Relaxed structures: Fm-3m Cu(100) on Fd-3m Gd2Sn2O7(110)

12 cells of Cu(100) on 1 of Gd2Sn2O7(110), with [010] along [1-10]; the film is strained by +3.3% and −2.6% in the plane and +0.1% along its normal. The learned potential PET-MAD placed the film on the substrate, for up to three pairs of terminations. DFT then relaxed up to 6 Å on each side of the interface, with the rest of the substrate held and the rest of the film rigid, and the same atoms of each slab alone.

The interface (Cu84Gd20O70Sn20), relaxed in r2SCAN+rVV10:
194
Lattice="7.375 0 0 0 10.4299 0 0 0 44.8" pbc="T T F"
O 1.717 2.606 6.841
O 5.655 2.608 6.842
Sn 7.374 3.713 7.1
Gd 3.686 3.908 7.148
O 1.496 5.179 7.264
O 5.879 5.178 7.264
O 3.687 5.889 8.498
Sn 1.758 6.423 8.834
Sn 5.617 6.423 8.834
O 0 7.39 8.802
O 3.686 10.334 8.788
Gd 1.851 1.314 8.869
Gd 5.525 1.315 8.868
O 3.686 2.787 8.915
O -0.001 2.985 8.944
O 7.374 0.163 8.956
O 2.146 7.835 10.252
O 5.227 7.836 10.252
O 1.62 5.188 10.425
O 5.757 5.188 10.425
Sn 3.687 9.184 10.527
Gd 0 9.181 10.57
Sn 0.001 3.899 10.712
Gd 3.689 3.805 10.818
O 1.586 2.621 10.987
O 5.789 2.622 10.989
O 2.111 10.4 10.987
O 5.262 10.401 10.988
O 0 0.397 12.507
Sn 1.844 1.304 12.507
Sn 5.531 1.304 12.507
O 3.688 2.21 12.507
O 0 4.818 12.507
O 3.688 5.215 12.507
Gd 1.844 6.519 12.507
Gd 5.531 6.519 12.507
O 0 7.822 12.507
O 3.688 8.22 12.507
O 2.125 0 14.07
O 5.25 0 14.07
O 1.563 2.608 14.07
O 5.812 2.608 14.07
Sn 0 3.911 14.351
Gd 3.688 3.911 14.351
Gd 0 9.126 14.351
Sn 3.688 9.126 14.351
O 1.563 5.215 14.632
O 5.812 5.215 14.632
O 2.125 7.822 14.632
O 5.25 7.822 14.632
O 0 0 16.194
Gd 1.844 1.304 16.194
Gd 5.531 1.304 16.194
O 3.688 2.608 16.194
O 0 3.005 16.194
O 3.688 5.612 16.194
Sn 1.844 6.519 16.194
Sn 5.531 6.519 16.194
O 0 7.425 16.194
O 3.688 10.033 16.194
O 1.563 5.215 17.757
O 5.812 5.215 17.757
O 2.125 7.822 17.757
O 5.25 7.822 17.757
Sn 0 3.911 18.038
Gd 3.688 3.911 18.038
Gd 0 9.126 18.038
Sn 3.688 9.126 18.038
O 2.125 0 18.319
O 5.25 0 18.319
O 1.563 2.608 18.319
O 5.812 2.608 18.319
O 0 0.398 19.841
O 3.688 5.267 19.818
Sn 1.828 1.278 19.865
Sn 5.547 1.278 19.866
O 3.688 2.199 19.858
O 0 4.839 19.88
Gd 1.855 6.578 19.869
Gd 5.521 6.579 19.869
O 0 7.843 19.911
O 3.688 8.243 19.946
O 1.55 2.606 21.397
O 5.825 2.606 21.397
O 2.111 10.396 21.393
O 5.264 10.395 21.394
Gd 3.688 3.829 21.538
Sn 0 3.912 21.692
Gd 0 9.159 21.857
Sn 3.687 9.188 21.872
O 1.609 5.2 21.982
O 5.767 5.2 21.982
O 2.129 7.863 22.155
O 5.245 7.863 22.154
O 3.688 2.757 23.4
O 0 0.155 23.488
Gd 1.874 1.303 23.501
Gd 5.502 1.303 23.501
O 0 3.109 23.551
Sn 1.772 6.446 23.553
Sn 5.604 6.446 23.553
O 0 7.375 23.625
O 3.688 10.287 23.613
O 3.688 5.856 23.764
Gd 3.688 3.971 25.173
O 1.552 5.254 25.188
O 5.822 5.255 25.188
Sn 0 3.751 25.439
O 1.84 2.475 25.501
O 5.535 2.475 25.501
Cu 1.901 2.126 27.412
Cu 5.474 2.126 27.412
Cu 1.822 5.618 27.36
Cu 5.553 5.618 27.36
Cu 0 0.343 27.477
Cu 3.687 0.32 27.473
Cu 0 7.406 27.454
Cu 3.687 7.37 27.46
Cu 1.848 9.073 27.461
Cu 5.527 9.073 27.461
Cu 0 3.879 27.846
Cu 3.687 3.908 27.863
Cu 1.846 0.388 29.204
Cu 5.529 0.388 29.204
Cu 1.837 7.349 29.195
Cu 5.537 7.349 29.195
Cu 0 9.085 29.208
Cu 3.687 9.075 29.219
Cu 0 2.038 29.287
Cu 3.687 2.042 29.275
Cu 1.84 3.874 29.344
Cu 5.534 3.874 29.344
Cu 0 5.71 29.281
Cu 3.687 5.722 29.262
Cu 0 0.351 31.048
Cu 1.848 2.101 31.044
Cu 5.527 2.101 31.044
Cu 0 3.877 31.031
Cu 3.687 3.878 31.043
Cu 1.85 5.646 31.044
Cu 5.525 5.646 31.044
Cu 0 7.388 31.047
Cu 3.687 7.381 31.045
Cu 1.843 9.083 31.015
Cu 5.532 9.083 31.015
Cu 3.687 0.357 31.051
Cu 1.843 0.395 32.812
Cu 5.531 0.395 32.812
Cu 0 2.134 32.812
Cu 3.687 2.134 32.812
Cu 1.843 3.872 32.812
Cu 5.531 3.872 32.812
Cu 0 5.61 32.812
Cu 3.687 5.61 32.812
Cu 1.843 7.349 32.812
Cu 5.531 7.349 32.812
Cu 0 9.087 32.812
Cu 3.687 9.087 32.812
Cu 0 0.396 34.566
Cu 3.688 0.396 34.566
Cu 1.844 2.134 34.566
Cu 5.532 2.134 34.566
Cu 0 3.872 34.566
Cu 3.688 3.872 34.566
Cu 1.844 5.611 34.566
Cu 5.532 5.611 34.566
Cu 0 7.349 34.566
Cu 3.688 7.349 34.566
Cu 1.844 9.087 34.566
Cu 5.532 9.087 34.566
Cu 1.841 0.395 36.344
Cu 5.528 0.395 36.344
Cu 3.684 2.134 36.344
Cu 7.372 2.134 36.344
Cu 1.841 3.872 36.344
Cu 5.528 3.872 36.344
Cu 3.684 5.61 36.344
Cu 7.372 5.61 36.344
Cu 1.841 7.349 36.344
Cu 5.528 7.349 36.344
Cu 3.684 9.087 36.344
Cu 7.372 9.087 36.344
Cu 3.684 0.395 38.061
Cu 7.372 0.395 38.061
Cu 1.841 2.133 38.061
Cu 5.528 2.133 38.061
Cu 3.684 3.872 38.061
Cu 7.372 3.872 38.061
Cu 1.841 5.61 38.061
Cu 5.528 5.61 38.061
Cu 3.684 7.348 38.061
Cu 7.372 7.348 38.061
Cu 1.841 9.086 38.061
Cu 5.528 9.086 38.061

The strained slab of Fm-3m Cu(100) alone (Cu84), relaxed in r2SCAN+rVV10:
84
Lattice="7.375 0 0 0 10.4299 0 0 0 24" pbc="T T F"
Cu 0.001 0.407 6.72
Cu 3.689 0.407 6.72
Cu 1.845 2.145 6.72
Cu 5.533 2.145 6.72
Cu 0.001 3.883 6.72
Cu 3.689 3.883 6.72
Cu 1.845 5.622 6.72
Cu 5.533 5.622 6.72
Cu 0.001 7.36 6.72
Cu 3.689 7.36 6.72
Cu 1.845 9.098 6.72
Cu 5.533 9.098 6.72
Cu 1.845 0.407 8.441
Cu 5.533 0.407 8.441
Cu 0.002 2.145 8.441
Cu 3.689 2.145 8.441
Cu 1.845 3.883 8.441
Cu 5.533 3.883 8.441
Cu 0.002 5.622 8.441
Cu 3.689 5.622 8.441
Cu 1.845 7.36 8.441
Cu 5.533 7.36 8.441
Cu 0.002 9.098 8.441
Cu 3.689 9.098 8.441
Cu 0.002 0.407 10.227
Cu 3.69 0.407 10.227
Cu 1.846 2.145 10.227
Cu 5.533 2.145 10.227
Cu 0.002 3.883 10.227
Cu 3.69 3.883 10.227
Cu 1.846 5.622 10.227
Cu 5.533 5.622 10.227
Cu 0.002 7.36 10.227
Cu 3.69 7.36 10.227
Cu 1.846 9.098 10.227
Cu 5.533 9.098 10.227
Cu 1.847 0.406 11.998
Cu 5.534 0.406 11.998
Cu 0.003 2.145 11.998
Cu 3.69 2.145 11.998
Cu 1.847 3.883 11.998
Cu 5.534 3.883 11.998
Cu 0.003 5.622 11.998
Cu 3.69 5.622 11.998
Cu 1.847 7.36 11.998
Cu 5.534 7.36 11.998
Cu 0.003 9.098 11.998
Cu 3.69 9.098 11.998
Cu 0.003 0.407 13.751
Cu 3.691 0.407 13.751
Cu 1.847 2.145 13.751
Cu 5.535 2.145 13.751
Cu 0.003 3.884 13.751
Cu 3.691 3.884 13.751
Cu 1.847 5.622 13.751
Cu 5.535 5.622 13.751
Cu 0.003 7.36 13.751
Cu 3.691 7.36 13.751
Cu 1.847 9.098 13.751
Cu 5.535 9.098 13.751
Cu 1.844 0.407 15.529
Cu 5.531 0.407 15.529
Cu 0 2.145 15.529
Cu 3.688 2.145 15.529
Cu 1.844 3.883 15.529
Cu 5.531 3.883 15.529
Cu 0 5.622 15.529
Cu 3.688 5.622 15.529
Cu 1.844 7.36 15.529
Cu 5.531 7.36 15.529
Cu 0 9.098 15.529
Cu 3.688 9.098 15.529
Cu 0 0.406 17.246
Cu 3.687 0.406 17.246
Cu 1.844 2.144 17.246
Cu 5.531 2.144 17.246
Cu 0 3.883 17.246
Cu 3.687 3.883 17.246
Cu 1.844 5.621 17.246
Cu 5.531 5.621 17.246
Cu 0 7.359 17.246
Cu 3.687 7.359 17.246
Cu 1.844 9.098 17.246
Cu 5.531 9.098 17.246
